Relaxed structures from a DFT study of these cases:
- Sn on Zn's site with added H near the interface of amorphous Al2O3 on amorphous InGaZn4O7
- Sn on Zn's site near the interface of amorphous Al2O3 on amorphous InGaZn4O7

They can include metastable forms and reference structures, such as a clean host or a free molecule. Learned potentials proposed many of the starting structures, and made any amorphous part.

A periodic cell (Al52Ga11HIn11O155SnZn43, charge +2, net moment 1 μB), relaxed in r2SCAN:
274
Lattice="11 0 0 0 11 0 0 0 25.5228" pbc="T T T"
O 2.159 0.26 0.039
Zn 0.534 1.298 0.082
Al 3.598 1.285 0.065
Zn 3.573 4.313 0.083
Zn 2.407 6.771 0.096
O 5.5 3.828 0.163
O 8.539 7.718 0.184
Al 10.657 4.57 0.328
Zn 5.061 8.61 0.342
Ga 6.639 0.466 0.485
Zn 10.514 7.886 0.474
In 7.53 5.801 0.648
O 6.964 9.693 0.561
O 3.171 8.735 0.753
Zn 8.63 2.263 1.383
O 2.93 5.567 1.429
O 5.95 7.172 1.439
O 3.973 1.734 1.747
O 10.445 1.534 1.766
O 7.75 3.933 2.027
O 6.875 1.311 2.11
O 10.806 4.418 2.134
In 7.688 8.432 2.095
In 5.711 3.118 2.231
O 0.696 7.579 2.23
Zn 4.402 6.463 2.345
Zn 1.277 5.716 2.529
Zn 2.272 8.753 2.516
O 8.581 6.575 2.636
Zn 10.716 10.851 2.651
O 9.457 9.434 2.791
O 1.678 10.561 3.038
Ga 3.06 0.83 3.07
Zn 0.352 2.692 3.118
O 4.772 4.755 3.227
In 8.987 4.718 3.56
Zn 10.263 7.665 3.573
O 3.703 7.838 3.619
O 6.865 9.598 3.621
Zn 6.314 0.599 3.845
O 2.148 2.281 3.856
O 4.375 10.852 3.978
Zn 5.205 8.895 4.266
O 5.479 2.447 4.381
O 1.918 5.332 4.403
Ga 8.649 10.012 4.489
In 3.408 3.747 4.65
O 10.316 0.092 4.718
O 10.182 3.196 4.689
Zn 5.699 5.589 4.665
O 10.007 6.066 4.992
Zn 2.47 7.16 4.99
Zn 1.046 10.269 5.003
O 0.908 8.336 5.061
O 7.513 4.928 5.166
O 8.941 8.335 5.204
O 7.737 0.432 5.284
O 6.211 7.316 5.318
In 0.379 4.654 5.731
Ga 8.022 6.748 5.681
Zn 4.344 0.479 5.769
Zn 9.538 1.562 5.833
O 4.622 4.635 6.076
In 6.431 3.2 6.168
O 2.411 0.036 6.264
In 10.553 7.735 6.552
O 4.85 9.557 6.615
O 1.851 3.465 6.665
O 3.187 7.498 6.807
Zn 5.212 7.562 6.937
O 5.364 1.434 7.021
Zn 1.551 1.54 7.094
Zn 7.202 0.397 7.179
O 8.107 2.205 7.213
H 5.554 9.774 7.309
O 0.508 6.017 7.434
O 8.547 6.897 7.477
O 10.709 1.453 7.579
Sn 2.867 9.434 7.628
O 10.222 9.322 7.732
Zn 4.676 4.993 8.031
O 6.33 4.087 8.115
Zn 2.217 6.586 8.243
O 6.848 9.95 8.371
Ga 1.974 3.758 8.527
Zn 9.79 2.793 8.649
O 5.553 6.695 8.55
Zn 4.347 1.301 8.657
Zn 7.39 5.753 8.721
Zn 10.867 10.826 8.739
O 2.591 2.056 8.876
In 8.533 8.717 8.895
Zn 7.097 2.59 8.989
Zn 10.291 5.632 9.021
O 3.097 5.073 9.127
O 3.926 10.387 9.052
O 8.783 4.466 9.28
O 0.419 3.907 9.467
O 2.3 7.967 9.582
O 5.764 1.498 9.963
O 9.409 10.31 9.988
O 8.647 2.127 10.191
O 10.492 7.156 10.159
O 7.643 7.299 10.211
Zn 5.854 10.299 10.151
O 1.184 10.974 10.216
Zn 5.657 7.344 10.38
Ga 1.123 7.347 10.932
In 2.893 9.668 10.856
In 2.118 1.728 10.992
Ga 8.528 0.522 11.095
Ga 8.46 3.77 11.167
O 4.818 8.877 11.225
O 6.619 3.971 11.319
Zn 3.528 5.127 11.3
Ga 5.425 2.533 11.444
O 3.707 3.21 11.443
Zn 0.473 4.458 11.436
Zn 10.768 10.067 11.482
Zn 9 7.076 11.618
O 7.063 10.622 11.61
O 9.649 5.048 11.79
O 3.492 0.397 11.867
O 1.766 5.872 11.931
O 5.008 6.208 11.905
O 1.227 8.841 11.991
O 0.757 2.721 12.206
O 9.825 0.502 12.388
O 9.438 8.702 12.63
Zn 6.493 5.351 12.795
O 8.454 2.726 12.898
Zn 4.794 7.881 12.996
Zn 7.777 9.6 13.09
O 5.639 1.726 13.173
Ga 10.203 2.111 13.251
Al 4.163 0.59 13.466
O 8.018 6.315 13.562
Zn 0.037 8.617 13.692
Zn 9.687 5.395 13.764
O 3.043 7.592 13.854
Zn 4.349 3.305 14.133
Al 2.046 6.138 14.057
O 6.365 8.362 14.115
Ga 7.135 2.495 14.157
Zn 1.637 2.725 14.167
O 2.752 4.483 14.188
O 0.255 6.712 14.198
O 4.259 10.021 14.329
O 3.235 1.7 14.36
O 10.492 3.812 14.378
O 6.209 4.145 14.351
O 0.237 1.373 14.53
O 7.223 10.676 14.639
O 1.264 9.686 14.786
Al 2.882 8.972 14.941
Al 7.594 7.344 14.975
Al 5.806 9.801 15.282
Al 0.39 0.035 15.568
O 7.824 1.933 15.776
O 9.094 7.845 15.811
Al 8.154 0.223 15.993
O 4.348 5.736 16.006
O 1.826 6.046 15.965
Al 0.181 6.751 16.044
O 9.735 10.451 15.951
Al 10.758 3.8 16.103
Al 5.908 4.827 16.084
O 1.504 3.3 16.249
O 4.613 3.293 16.175
Al 2.965 4.481 16.155
O 6.837 6.411 16.232
O 5.328 0.186 16.561
O 10.118 5.448 16.587
O 3.197 8.455 16.583
O 6.389 8.925 16.714
O 7.402 4.186 16.991
O 0.354 8.235 17.045
Al 9.746 8.994 16.965
O 0.938 0.527 17.085
Al 4.842 1.81 17.114
O 9.863 2.886 17.244
Al 3.528 6.528 17.419
Al 1.62 2.017 17.518
Al 7.966 2.565 17.548
Al 8.565 5.391 17.548
O 7.744 0.044 17.73
Al 6.434 7.488 17.813
Al 1.936 8.687 17.826
O 3.288 1.566 17.94
O 3.071 4.761 17.932
Al 6.085 10.273 17.99
O 6.172 2.354 18.212
O 5.035 6.573 18.441
O 7.792 6.619 18.576
O 2.419 7.222 18.619
O 9.473 9.435 18.666
O 1.098 2.949 18.92
O 2.229 10.05 18.859
O 8.795 1.918 19.104
Al 10.209 3.084 19.106
O 9.174 4.582 19.096
O 5.979 8.842 19.089
Al 8.94 0.153 19.246
O 5.082 0.159 19.327
Al 3.32 0.377 19.26
Al 2.502 4.188 19.474
Al 5.734 3.101 19.73
O 3.927 3.103 20.112
O 6.445 4.697 20.058
O 1.127 5.291 20.06
Al 5.18 5.933 20.083
O 0.716 8.413 20.149
Al 9.988 8.499 20.062
Al 8.177 5.62 20.153
O 10.665 0.253 20.271
Al 1.999 6.962 20.322
Al 1.173 10.148 20.421
O 9.347 6.977 20.475
O 3.558 5.575 20.641
Al 5.019 8.649 20.567
O 7.746 10.815 20.556
O 2.428 0.44 20.805
Al 6.095 0.347 20.861
O 10.536 3.031 20.954
O 3.286 8.333 20.974
O 5.896 2.071 21.161
O 5.823 7.162 21.201
Al 0.558 4.376 21.427
O 9.492 9.178 21.645
Al 10.734 1.427 21.677
O 5.269 9.994 21.656
Al 4.249 2.616 21.849
O 8.334 5.544 22.026
O 2.159 3.766 22.082
O 1.8 6.615 22.137
Al 8.998 7.294 22.184
Al 8.389 10.482 22.225
O 0.933 10.058 22.373
O 9.224 1.123 22.531
Al 3.264 5.33 22.508
Al 2.337 0.306 22.59
Al 2.939 8.074 22.728
O 3.94 1.148 22.797
O 4.682 4.069 22.828
O 6.819 0.314 22.997
O 1.049 1.594 22.979
O 10.759 4.833 22.964
O 7.606 7.909 23.018
Al 5.94 7.211 23.083
O 4.168 6.831 23.183
Al 8.931 4.577 23.331
O 10.386 7.494 23.292
O 7.533 3.373 23.4
Al 10.589 9.304 23.383
Al 5.051 10.556 23.381
Al 7.878 1.654 23.538
O 3.236 9.836 23.498
Al 0.745 6.36 23.633
Al 1.637 3.246 23.787
O 8.939 9.937 23.901
Al 6.017 4.196 23.993
O 2.293 5.096 24.129
O 5.727 8.855 24.077
O 6.478 5.866 24.231
O 1.873 7.873 24.183
Al 7.689 8.861 24.55
O 2.971 2.688 24.825
Al 2.087 9.53 25.011
O 5.032 0.38 25.09
O 0.362 3.157 25.086
O 9.05 4.737 25.118
O 0.264 9.529 25.114
O 8.001 1.454 25.265
O 0.345 6.139 25.445

A periodic cell (Al52Ga11HIn11O155SnZn43, charge +3), relaxed in r2SCAN:
274
Lattice="11 0 0 0 11 0 0 0 25.5228" pbc="T T T"
O 2.152 0.252 0.038
Zn 0.521 1.285 0.058
Al 3.591 1.277 0.056
Zn 3.563 4.298 0.088
Zn 2.413 6.757 0.086
O 5.493 3.822 0.158
O 8.523 7.703 0.203
Al 10.643 4.564 0.324
Zn 5.046 8.608 0.347
Ga 6.632 0.448 0.48
Zn 10.498 7.88 0.475
In 7.511 5.79 0.641
O 6.943 9.674 0.57
O 3.157 8.721 0.759
Zn 8.633 2.239 1.368
O 2.924 5.559 1.428
O 5.944 7.155 1.427
O 3.965 1.73 1.74
O 10.444 1.508 1.758
O 7.753 3.915 2.007
O 6.877 1.29 2.105
O 10.8 4.403 2.133
In 7.644 8.417 2.115
In 5.72 3.095 2.205
Zn 4.399 6.457 2.337
O 0.685 7.572 2.257
Zn 1.27 5.707 2.512
Zn 2.275 8.739 2.527
Zn 10.713 10.822 2.643
O 8.557 6.564 2.675
O 9.429 9.422 2.787
Ga 3.047 0.825 3.057
Zn 0.359 2.664 3.095
O 1.674 10.546 3.056
O 4.786 4.734 3.189
In 8.998 4.676 3.532
Zn 10.209 7.631 3.533
O 3.729 7.83 3.61
O 6.846 9.591 3.655
Zn 6.304 0.587 3.833
O 2.142 2.261 3.862
O 4.343 10.878 3.997
O 5.5 2.44 4.371
O 1.932 5.299 4.385
Zn 5.179 8.914 4.366
Ga 8.645 9.993 4.487
In 3.439 3.719 4.612
Zn 5.769 5.549 4.589
O 10.33 0.061 4.717
O 10.193 3.164 4.675
Zn 2.503 7.117 4.945
O 10.007 6.04 4.988
Zn 1.051 10.244 5.015
O 0.994 8.326 5.106
O 7.556 4.854 5.16
O 8.976 8.328 5.222
O 7.76 0.441 5.274
O 6.318 7.245 5.264
In 0.4 4.608 5.694
Ga 8.108 6.678 5.663
Zn 4.399 0.375 5.81
Zn 9.563 1.543 5.814
O 4.651 4.643 6.017
In 6.45 3.197 6.147
In 10.595 7.745 6.522
O 4.91 9.475 6.468
O 2.364 10.826 6.468
O 1.872 3.393 6.63
O 3.227 7.452 6.774
Zn 5.335 7.541 6.852
O 5.374 1.425 7.021
Zn 7.186 0.424 7.131
Zn 1.59 1.479 7.143
O 8.121 2.199 7.239
O 0.519 5.992 7.38
O 8.591 6.846 7.491
O 10.726 1.426 7.555
Sn 3.181 9.32 7.58
O 10.317 9.309 7.755
Zn 4.684 5.029 7.936
H 6.26 9.536 7.929
O 6.318 4.101 8.093
Zn 2.218 6.554 8.169
O 6.984 9.961 8.427
Ga 1.965 3.754 8.476
O 5.538 6.748 8.533
Zn 9.782 2.759 8.632
Zn 4.369 1.361 8.656
Zn 7.354 5.758 8.733
Zn 10.871 10.858 8.752
O 2.611 2.076 8.908
Zn 10.218 5.612 8.879
Zn 7.12 2.639 8.993
O 3.113 5.073 9.017
In 8.74 8.6 8.996
O 3.989 10.413 9.029
O 2.157 8.267 9.171
O 0.366 3.895 9.342
O 8.738 4.462 9.301
O 5.781 1.53 9.982
O 10.348 7.234 9.958
O 9.423 10.329 9.997
O 8.651 2.139 10.214
O 7.614 7.291 10.242
O 1.171 0.061 10.267
Zn 5.656 7.362 10.388
Zn 5.713 10.41 10.357
Ga 1.017 7.455 10.616
In 2.839 9.737 10.794
In 2.156 1.802 11.041
Ga 8.508 0.529 11.087
Ga 8.474 3.809 11.173
Zn 3.523 5.214 11.207
O 4.714 8.86 11.203
O 6.634 4.033 11.318
Zn 0.459 4.496 11.301
O 1.729 5.937 11.332
Ga 5.438 2.611 11.441
O 3.725 3.298 11.461
Zn 10.771 10.138 11.53
O 7.084 10.582 11.634
Zn 8.946 7.053 11.667
O 3.604 0.432 11.768
O 9.669 5.111 11.784
O 1.217 8.801 11.835
O 5.006 6.236 11.918
O 0.707 2.787 12.161
O 9.758 0.511 12.43
O 9.49 8.68 12.617
Zn 6.501 5.389 12.812
O 8.458 2.808 12.914
Zn 4.79 7.91 13.004
O 5.672 1.76 13.146
Zn 7.854 9.616 13.135
Ga 10.186 2.143 13.241
Al 4.198 0.645 13.409
O 8.052 6.32 13.593
Zn 0.134 8.527 13.618
Zn 9.752 5.413 13.773
O 3.058 7.643 13.911
Zn 4.308 3.376 14.082
O 6.378 8.377 14.107
O 3.184 1.781 14.166
Ga 7.128 2.536 14.162
Zn 1.573 2.811 14.167
O 2.698 4.543 14.247
O 0.37 6.691 14.291
O 4.279 10.089 14.288
O 10.516 3.826 14.413
O 6.166 4.172 14.354
Al 2.183 6.222 14.439
O 0.228 1.396 14.505
O 7.223 10.697 14.634
O 1.252 9.733 14.67
Al 2.884 9.093 14.93
Al 7.595 7.358 15.001
Al 5.809 9.819 15.281
Al 0.363 0.035 15.516
O 7.807 1.956 15.775
O 9.121 7.81 15.849
O 9.711 10.457 15.929
Al 8.141 0.247 15.996
O 4.287 5.689 16.037
Al 10.75 3.793 16.145
Al 5.897 4.842 16.089
Al 0.141 6.786 16.131
O 4.567 3.239 16.155
O 1.84 6.099 16.203
O 6.758 6.438 16.209
O 1.495 3.274 16.293
Al 3.003 4.348 16.258
O 5.323 0.183 16.564
O 10.124 5.438 16.636
O 3.183 8.613 16.562
O 6.431 8.94 16.706
O 0.951 0.483 17.034
O 7.396 4.204 16.985
Al 9.736 9.025 16.976
Al 4.828 1.789 17.144
O 0.356 8.299 17.058
O 9.843 2.873 17.27
Al 3.461 6.429 17.49
Al 1.587 1.967 17.556
Al 7.943 2.567 17.564
Al 8.573 5.373 17.591
O 7.735 0.078 17.734
Al 6.396 7.483 17.805
Al 1.956 8.741 17.822
O 3.27 1.554 17.959
O 3.09 4.681 18.014
Al 6.083 10.275 17.997
O 6.151 2.379 18.213
O 5.01 6.541 18.439
O 7.759 6.61 18.566
O 2.417 7.263 18.631
O 9.45 9.451 18.674
O 2.216 10.075 18.898
O 1.07 2.906 18.956
O 8.76 1.929 19.135
Al 10.184 3.075 19.146
O 9.156 4.579 19.128
O 5.923 8.832 19.068
O 5.09 0.178 19.335
Al 8.927 0.165 19.267
Al 3.322 0.389 19.305
Al 2.49 4.144 19.563
Al 5.726 3.089 19.754
O 6.428 4.689 20.072
O 1.103 5.291 20.057
Al 5.16 5.92 20.091
Al 9.967 8.511 20.07
O 3.92 3.051 20.154
Al 8.145 5.626 20.17
O 0.693 8.418 20.167
O 10.653 0.264 20.28
Al 1.963 6.975 20.327
Al 1.16 10.153 20.446
O 9.31 6.992 20.472
O 3.542 5.544 20.649
Al 4.989 8.639 20.567
O 7.737 10.792 20.564
O 2.418 0.447 20.839
Al 6.096 0.334 20.887
O 10.507 3.039 20.986
O 3.263 8.321 20.983
O 5.916 2.062 21.184
O 5.805 7.157 21.196
Al 0.518 4.402 21.44
Al 10.723 1.429 21.697
O 9.487 9.178 21.661
O 5.245 9.982 21.654
Al 4.275 2.585 21.881
O 8.319 5.549 22.03
O 2.116 3.778 22.073
O 1.777 6.607 22.14
Al 8.985 7.297 22.191
Al 8.377 10.469 22.241
O 0.915 10.062 22.391
O 9.209 1.111 22.538
Al 3.242 5.32 22.512
Al 2.324 0.3 22.617
Al 2.922 8.064 22.735
O 3.94 1.129 22.824
O 4.663 4.056 22.837
O 6.802 0.3 22.991
O 1.037 1.592 23
O 10.732 4.847 22.98
O 7.59 7.911 23.019
Al 5.924 7.207 23.083
O 4.152 6.82 23.183
Al 8.91 4.579 23.336
O 10.367 7.494 23.307
O 7.518 3.37 23.397
Al 10.574 9.303 23.398
Al 5.036 10.534 23.389
Al 7.858 1.651 23.531
O 3.222 9.821 23.507
Al 0.725 6.361 23.644
Al 1.623 3.247 23.788
O 8.923 9.928 23.919
Al 6.005 4.193 23.991
O 2.277 5.088 24.132
O 5.71 8.843 24.081
O 6.467 5.861 24.223
O 1.855 7.865 24.188
Al 7.678 8.844 24.562
O 2.958 2.682 24.821
Al 2.074 9.519 25.02
O 5.022 0.36 25.096
O 0.348 3.152 25.087
O 9.035 4.734 25.121
O 0.251 9.525 25.13
O 7.983 1.444 25.255
O 0.335 6.137 25.46

A periodic cell (Al52Ga11HIn11O155SnZn43, charge +3), relaxed in r2SCAN:
274
Lattice="11 0 0 0 11 0 0 0 25.5228" pbc="T T T"
O 2.166 0.279 0.046
Zn 2.515 6.775 0.038
Zn 0.521 1.281 0.095
Al 3.588 1.318 0.104
Zn 3.589 4.301 0.093
O 5.514 3.832 0.195
O 8.559 7.783 0.227
Al 10.649 4.574 0.331
Zn 10.536 7.893 0.428
Zn 5.09 8.676 0.377
Ga 6.625 0.508 0.531
O 6.982 9.738 0.629
In 7.561 5.87 0.661
O 3.197 8.752 0.728
Zn 8.61 2.312 1.399
O 2.994 5.591 1.423
O 5.99 7.236 1.448
O 10.421 1.559 1.796
O 3.901 1.868 1.784
O 7.766 3.967 2.069
O 10.791 4.46 2.145
O 0.735 7.639 2.142
O 6.845 1.353 2.161
In 7.68 8.481 2.184
In 5.725 3.201 2.285
Zn 4.451 6.52 2.344
Zn 1.29 5.766 2.415
Zn 2.307 8.809 2.471
O 8.589 6.611 2.623
Zn 10.626 10.891 2.691
O 1.683 10.646 2.932
O 9.471 9.385 3.039
Ga 3.058 0.921 3.115
Zn 0.312 2.784 3.107
O 4.913 4.915 3.318
Zn 10.386 7.658 3.542
In 8.911 4.794 3.629
O 3.742 7.9 3.59
O 6.898 9.586 3.806
Zn 6.293 0.656 3.91
O 2.075 2.323 4.006
O 4.379 10.959 3.992
O 1.894 5.397 4.309
O 5.433 2.543 4.408
Zn 5.14 8.984 4.415
In 3.455 3.879 4.606
Ga 8.681 10.022 4.688
O 10.37 0.219 4.759
O 10.254 3.315 4.792
Zn 5.833 5.796 4.808
Zn 1.105 10.282 4.801
Zn 2.562 7.197 4.943
O 0.93 8.369 4.862
O 9.899 6.282 4.977
O 7.758 0.521 5.331
O 7.581 4.932 5.327
O 6.539 7.418 5.561
In 0.377 4.931 5.715
Zn 9.388 1.668 5.842
Zn 4.261 0.321 5.899
Ga 8.289 6.823 5.946
Zn 1.119 1.917 6.033
O 4.649 4.761 6.048
O 9.092 8.698 5.953
O 2.257 0.338 6.057
In 6.324 3.309 6.241
O 4.529 9.396 6.355
O 1.847 3.644 6.591
In 10.994 8.234 6.707
O 2.825 7.109 6.832
H 1.946 10.727 6.801
O 5.318 1.421 7.046
Zn 7.098 0.427 7.212
Zn 6.158 8.462 7.152
O 7.979 2.283 7.287
O 10.779 1.509 7.448
O 0.246 6.25 7.408
O 1.338 9.577 7.627
Zn 4.58 5.53 7.825
O 8.452 6.903 7.817
Sn 3.352 8.719 7.902
O 6.127 4.329 8.225
O 6.984 9.812 8.273
Zn 1.924 6.291 8.37
Ga 2.01 3.565 8.459
O 5.013 7.405 8.46
Zn 9.789 2.784 8.566
Zn 0.394 0.056 8.684
Zn 4.276 1.198 8.655
Zn 7.308 5.673 8.92
Zn 10.052 5.717 8.908
Zn 6.998 2.757 9.022
O 2.63 2.01 9.106
O 3.12 4.955 9.062
O 3.962 10.245 9.075
O 0.376 3.989 9.222
O 8.731 4.374 9.321
In 8.461 8.614 9.296
O 2.348 7.842 9.578
O 9.745 10.247 9.574
O 5.785 1.435 9.96
O 8.657 2.055 10.108
O 10.337 7.27 10.069
Zn 5.732 10.29 10.191
O 1.256 0.01 10.441
O 7.448 7.08 10.358
Zn 5.475 7.338 10.384
Ga 8.674 0.356 10.718
Ga 1.018 7.309 10.845
In 2.876 9.644 10.926
O 7.425 10.076 11.095
In 2.248 1.751 11.192
Ga 8.498 3.668 11.185
Zn 0.427 4.381 11.205
Zn 3.483 5.112 11.153
O 6.655 3.89 11.292
O 4.781 8.872 11.348
Ga 5.461 2.456 11.462
Zn 10.825 10.031 11.476
O 1.686 5.782 11.601
O 3.807 3.248 11.681
O 3.694 0.368 11.82
O 9.658 5.01 11.771
Zn 8.914 6.936 11.75
O 4.967 6.147 11.888
O 1.226 8.738 11.967
O 0.647 2.693 12.1
O 9.67 0.374 12.258
O 9.486 8.617 12.584
Zn 6.491 5.307 12.742
O 8.487 2.712 12.91
Zn 7.887 9.653 13.015
O 5.749 1.587 13.148
Ga 10.183 1.972 13.143
Zn 4.812 7.793 13.05
Al 4.22 0.572 13.477
O 8.062 6.214 13.578
Zn 0.08 8.502 13.675
Zn 9.769 5.263 13.758
O 3.059 7.558 13.911
Zn 4.265 3.369 13.964
O 6.416 8.323 14.089
O 3.182 1.738 14.156
Ga 7.132 2.474 14.15
Zn 1.528 2.734 14.21
O 0.264 1.191 14.339
O 6.157 4.103 14.298
O 2.665 4.477 14.256
Al 2.105 6.146 14.341
O 0.307 6.627 14.258
O 4.277 10.009 14.35
O 10.544 3.689 14.426
O 7.261 10.642 14.568
O 1.265 9.612 14.769
Al 7.629 7.291 14.966
Al 2.902 8.97 14.972
Al 5.854 9.754 15.251
Al 0.376 10.966 15.52
O 7.817 1.905 15.759
O 9.15 7.769 15.818
O 9.715 10.405 15.925
Al 8.145 0.198 15.973
O 4.308 5.669 16.006
O 4.575 3.216 16.117
Al 5.893 4.791 16.051
O 1.819 6.067 16.139
Al 0.12 6.747 16.106
Al 10.749 3.761 16.159
Al 3.008 4.343 16.218
O 6.789 6.391 16.191
O 1.494 3.239 16.286
O 5.364 0.164 16.537
O 10.105 5.396 16.614
O 3.203 8.462 16.609
O 6.473 8.92 16.697
O 0.924 0.504 17.017
O 7.393 4.153 16.963
Al 9.731 8.977 16.982
Al 4.838 1.774 17.112
O 0.343 8.238 17.083
O 9.841 2.837 17.276
Al 3.472 6.46 17.432
Al 1.599 1.959 17.558
Al 7.944 2.516 17.556
Al 8.553 5.338 17.573
O 7.752 0.075 17.723
Al 6.41 7.459 17.791
O 3.283 1.527 17.939
Al 1.937 8.673 17.853
O 3.091 4.684 17.974
Al 6.103 10.26 17.984
O 6.148 2.353 18.205
O 5.015 6.539 18.422
O 7.774 6.595 18.551
O 2.415 7.204 18.643
O 9.451 9.438 18.675
O 1.079 2.906 18.949
O 2.212 10.056 18.864
O 8.756 1.92 19.148
Al 10.183 3.064 19.146
O 9.16 4.571 19.121
O 5.946 8.819 19.059
O 5.097 0.149 19.323
Al 8.938 0.157 19.268
Al 3.332 0.357 19.279
Al 2.496 4.152 19.524
Al 5.729 3.099 19.733
O 3.926 3.078 20.142
O 6.436 4.697 20.061
O 1.12 5.277 20.072
Al 5.17 5.934 20.082
Al 9.978 8.509 20.075
Al 8.157 5.623 20.166
O 0.706 8.411 20.158
O 10.662 0.258 20.277
Al 1.991 6.952 20.339
Al 1.172 10.145 20.437
O 9.302 7 20.479
Al 5.017 8.65 20.57
O 7.742 10.795 20.568
O 3.557 5.566 20.659
O 2.439 0.432 20.816
Al 6.097 0.345 20.868
O 10.522 3.033 20.983
O 3.283 8.336 20.978
O 5.917 2.071 21.163
O 5.822 7.163 21.206
Al 0.546 4.38 21.449
Al 10.732 1.426 21.697
O 9.499 9.189 21.666
O 5.275 9.991 21.665
Al 4.286 2.614 21.875
O 8.332 5.551 22.039
O 2.147 3.779 22.096
O 1.798 6.619 22.149
Al 8.989 7.301 22.202
Al 8.38 10.486 22.245
O 0.938 10.064 22.374
O 9.218 1.126 22.545
Al 3.268 5.334 22.522
Al 2.346 0.313 22.599
Al 2.932 8.089 22.73
O 3.96 1.145 22.806
O 4.694 4.076 22.85
O 6.813 0.326 23.019
O 1.053 1.596 22.988
O 10.755 4.838 22.988
O 7.609 7.924 23.048
Al 5.942 7.231 23.104
O 4.167 6.854 23.203
Al 8.926 4.583 23.344
O 10.382 7.501 23.312
O 7.534 3.38 23.421
Al 10.586 9.32 23.382
Al 5.054 10.575 23.398
O 3.241 9.846 23.504
Al 7.879 1.66 23.563
Al 0.746 6.366 23.65
Al 1.634 3.247 23.797
O 8.938 9.957 23.917
Al 6.027 4.211 24.025
O 2.305 5.109 24.141
O 5.75 8.892 24.11
O 1.862 7.891 24.188
O 6.477 5.886 24.258
Al 7.691 8.893 24.583
O 2.982 2.698 24.811
Al 2.092 9.551 25.009
O 5.02 0.402 25.139
O 0.364 3.151 25.11
O 9.041 4.753 25.133
O 0.267 9.571 25.106
O 7.996 1.473 25.296
O 0.36 6.13 25.456
